Relaxed structures: Fm-3m Cu(100) on Cmcm HfTe5(010)

17 cells of Cu(100) on 2 of HfTe5(010), with [01-2] along [100]; the film is strained by +3.6% and −2.4% in the plane and −0.6% along its normal. The learned potential PET-MAD placed the film on the substrate, for up to three pairs of terminations. DFT then relaxed up to 6 Å on each side of the interface, with the rest of the substrate held and the rest of the film rigid, and the same atoms of each slab alone.

The interface (Cu119Hf8Te40), relaxed in r2SCAN+rVV10:
167
Lattice="7.989 0 0 0 13.7101 0 0 0 38.4" pbc="T T F"
Te 1.994 2.042 6.77
Te 5.989 2.042 6.77
Te 1.99 4.798 6.76
Te 5.984 4.798 6.76
Te 0 10.295 8.098
Te 3.994 10.295 8.098
Hf 3.989 3.43 8.451
Hf 7.984 3.43 8.451
Te 1.992 7.726 8.794
Te 5.986 7.726 8.794
Te 1.989 12.84 8.796
Te 5.984 12.84 8.796
Te 3.992 0.887 9.993
Te 7.986 0.887 9.993
Te 3.987 5.972 9.991
Te 7.981 5.972 9.991
Hf 1.999 10.283 10.303
Hf 5.994 10.283 10.303
Te 1.993 3.442 10.643
Te 5.987 3.442 10.643
Te 0 8.903 11.986
Te 3.994 8.903 11.986
Te 0 11.662 11.986
Te 3.994 11.662 11.986
Te 0 2.048 14.093
Te 3.994 2.048 14.093
Te 0 4.807 14.093
Te 3.994 4.807 14.093
Te 6.034 10.202 15.65
Te 1.959 10.373 15.65
Hf 1.95 3.446 15.651
Hf 6.039 3.412 15.652
Te 4.019 7.698 16.159
Te 0.032 7.792 16.18
Te 7.958 12.784 16.186
Te 3.972 12.873 16.163
Te 2.086 1.13 17.266
Te 5.974 1.064 17.312
Te 5.905 5.734 17.26
Te 2.017 5.797 17.305
Hf 3.996 10.285 17.809
Hf 0.002 10.286 17.884
Te 0.002 3.433 18.019
Te 2.051 8.648 19.141
Te 5.939 11.921 19.143
Te 4 3.433 19.333
Te 5.989 8.389 19.354
Te 2.006 12.181 19.355
Cu 0.006 3.433 21.081
Cu 1.399 0.257 21.2
Cu 7.064 1.051 21.247
Cu 4.704 1.748 21.187
Cu 2.339 2.624 21.162
Cu 5.662 4.241 21.162
Cu 3.297 5.118 21.188
Cu 0.937 5.814 21.247
Cu 6.602 6.608 21.2
Cu 7.629 9.076 21.241
Cu 5.237 10.043 21.192
Cu 2.764 10.531 21.192
Cu 0.372 11.498 21.244
Cu 4.262 7.501 21.258
Cu 3.739 13.074 21.257
Cu 1.902 8.138 21.5
Cu 6.1 12.437 21.5
Cu 0.72 1.862 22.918
Cu 6.352 2.654 22.948
Cu 1.649 4.211 22.947
Cu 7.281 5.003 22.918
Cu 5.372 0.311 23.046
Cu 3.037 1.022 22.956
Cu 4 3.432 22.97
Cu 4.965 5.842 22.957
Cu 2.629 6.554 23.047
Cu 0.208 7.395 23.037
Cu 5.903 8.306 22.985
Cu 3.577 9.104 23.031
Cu 1.16 9.885 23.043
Cu 6.841 10.689 23.043
Cu 4.425 11.471 23.031
Cu 2.099 12.269 22.985
Cu 7.793 13.18 23.037
Cu 2.345 2.627 24.749
Cu 5.656 4.238 24.749
Cu 1.419 0.235 24.757
Cu 7.057 1.058 24.777
Cu 4.691 1.856 24.779
Cu 0.006 3.432 24.751
Cu 3.31 5.008 24.779
Cu 0.945 5.807 24.777
Cu 6.582 6.63 24.757
Cu 4.253 7.454 24.763
Cu 1.895 8.24 24.751
Cu 7.525 9.056 24.788
Cu 5.191 9.889 24.79
Cu 2.811 10.685 24.79
Cu 0.476 11.52 24.787
Cu 6.107 12.335 24.751
Cu 3.748 13.121 24.763
Cu 5.41 0.206 26.538
Cu 3.061 1.013 26.538
Cu 0.711 1.819 26.538
Cu 6.35 2.626 26.538
Cu 4.001 3.432 26.538
Cu 1.651 4.239 26.538
Cu 7.29 5.045 26.538
Cu 4.941 5.852 26.538
Cu 2.591 6.658 26.538
Cu 0.241 7.465 26.538
Cu 5.88 8.271 26.538
Cu 3.531 9.078 26.538
Cu 1.181 9.884 26.538
Cu 6.82 10.691 26.538
Cu 4.471 11.497 26.538
Cu 2.121 12.304 26.538
Cu 7.76 13.11 26.538
Cu 1.417 0.207 28.279
Cu 7.056 1.014 28.279
Cu 4.707 1.82 28.279
Cu 2.357 2.627 28.279
Cu 0.007 3.433 28.279
Cu 5.646 4.239 28.279
Cu 3.297 5.046 28.279
Cu 0.947 5.852 28.279
Cu 6.586 6.659 28.279
Cu 4.237 7.465 28.279
Cu 1.887 8.272 28.279
Cu 7.526 9.078 28.279
Cu 5.176 9.885 28.279
Cu 2.827 10.691 28.279
Cu 0.477 11.498 28.279
Cu 6.116 12.304 28.279
Cu 3.767 13.111 28.279
Cu 5.409 0.205 30.046
Cu 3.059 1.012 30.046
Cu 0.709 1.818 30.046
Cu 6.348 2.624 30.046
Cu 3.999 3.431 30.046
Cu 1.649 4.237 30.046
Cu 7.288 5.044 30.046
Cu 4.939 5.85 30.046
Cu 2.589 6.657 30.046
Cu 0.239 7.463 30.046
Cu 5.878 8.27 30.046
Cu 3.529 9.076 30.046
Cu 1.179 9.883 30.046
Cu 6.818 10.689 30.046
Cu 4.469 11.496 30.046
Cu 2.119 12.302 30.046
Cu 7.758 13.109 30.046
Cu 1.415 0.204 31.753
Cu 7.054 1.011 31.753
Cu 4.705 1.817 31.753
Cu 2.355 2.624 31.753
Cu 0.005 3.43 31.753
Cu 5.645 4.237 31.753
Cu 3.295 5.043 31.753
Cu 0.945 5.85 31.753
Cu 6.585 6.656 31.753
Cu 4.235 7.463 31.753
Cu 1.885 8.269 31.753
Cu 7.524 9.076 31.753
Cu 5.175 9.882 31.753
Cu 2.825 10.689 31.753
Cu 0.475 11.495 31.753
Cu 6.115 12.302 31.753
Cu 3.765 13.108 31.753

The strained slab of Fm-3m Cu(100) alone (Cu119), relaxed in r2SCAN+rVV10:
119
Lattice="7.989 0 0 0 13.7101 0 0 0 24" pbc="T T F"
Cu 1.418 0.207 6.739
Cu 7.057 1.013 6.739
Cu 4.708 1.82 6.739
Cu 2.358 2.626 6.739
Cu 0.008 3.433 6.739
Cu 5.647 4.239 6.739
Cu 3.298 5.046 6.739
Cu 0.948 5.852 6.739
Cu 6.587 6.659 6.739
Cu 4.238 7.465 6.739
Cu 1.888 8.271 6.739
Cu 7.527 9.078 6.739
Cu 5.178 9.884 6.739
Cu 2.828 10.691 6.739
Cu 0.478 11.497 6.739
Cu 6.118 12.304 6.739
Cu 3.768 13.11 6.739
Cu 5.412 0.207 8.455
Cu 3.063 1.013 8.455
Cu 0.713 1.82 8.455
Cu 6.352 2.626 8.455
Cu 4.003 3.433 8.455
Cu 1.653 4.239 8.455
Cu 7.292 5.046 8.455
Cu 4.943 5.852 8.455
Cu 2.593 6.659 8.455
Cu 0.243 7.465 8.455
Cu 5.882 8.272 8.455
Cu 3.533 9.078 8.455
Cu 1.183 9.885 8.455
Cu 6.822 10.691 8.455
Cu 4.473 11.498 8.455
Cu 2.123 12.304 8.455
Cu 7.762 13.111 8.455
Cu 1.418 0.207 10.231
Cu 7.057 1.014 10.231
Cu 4.708 1.82 10.231
Cu 2.358 2.627 10.231
Cu 0.008 3.433 10.231
Cu 5.648 4.239 10.231
Cu 3.298 5.046 10.231
Cu 0.948 5.853 10.231
Cu 6.588 6.659 10.231
Cu 4.238 7.465 10.231
Cu 1.888 8.272 10.231
Cu 7.527 9.078 10.231
Cu 5.178 9.885 10.231
Cu 2.828 10.691 10.231
Cu 0.478 11.498 10.231
Cu 6.118 12.304 10.231
Cu 3.768 13.111 10.231
Cu 5.413 0.207 11.998
Cu 3.063 1.014 11.998
Cu 0.714 1.82 11.998
Cu 6.353 2.627 11.998
Cu 4.003 3.433 11.998
Cu 1.653 4.239 11.998
Cu 7.293 5.046 11.998
Cu 4.943 5.853 11.998
Cu 2.593 6.659 11.998
Cu 0.244 7.465 11.998
Cu 5.883 8.272 11.998
Cu 3.533 9.078 11.998
Cu 1.183 9.885 11.998
Cu 6.823 10.691 11.998
Cu 4.473 11.498 11.998
Cu 2.123 12.304 11.998
Cu 7.763 13.111 11.998
Cu 1.419 0.208 13.739
Cu 7.059 1.014 13.739
Cu 4.709 1.821 13.739
Cu 2.359 2.627 13.739
Cu 0.01 3.433 13.739
Cu 5.649 4.24 13.739
Cu 3.299 5.046 13.739
Cu 0.95 5.853 13.739
Cu 6.589 6.659 13.739
Cu 4.239 7.466 13.739
Cu 1.889 8.272 13.739
Cu 7.529 9.079 13.739
Cu 5.179 9.885 13.739
Cu 2.829 10.692 13.739
Cu 0.48 11.498 13.739
Cu 6.119 12.305 13.739
Cu 3.769 13.111 13.739
Cu 5.411 0.206 15.507
Cu 3.061 1.012 15.507
Cu 0.712 1.819 15.507
Cu 6.351 2.625 15.507
Cu 4.001 3.432 15.507
Cu 1.651 4.238 15.507
Cu 7.291 5.045 15.507
Cu 4.941 5.851 15.507
Cu 2.591 6.657 15.507
Cu 0.242 7.464 15.507
Cu 5.881 8.27 15.507
Cu 3.531 9.077 15.507
Cu 1.181 9.883 15.507
Cu 6.821 10.69 15.507
Cu 4.471 11.496 15.507
Cu 2.121 12.303 15.507
Cu 7.761 13.109 15.507
Cu 1.418 0.205 17.213
Cu 7.057 1.012 17.213
Cu 4.707 1.818 17.213
Cu 2.357 2.624 17.213
Cu 0.008 3.431 17.213
Cu 5.647 4.237 17.213
Cu 3.297 5.044 17.213
Cu 0.948 5.85 17.213
Cu 6.587 6.657 17.213
Cu 4.237 7.463 17.213
Cu 1.887 8.27 17.213
Cu 7.527 9.076 17.213
Cu 5.177 9.883 17.213
Cu 2.827 10.689 17.213
Cu 0.478 11.496 17.213
Cu 6.117 12.302 17.213
Cu 3.767 13.109 17.213
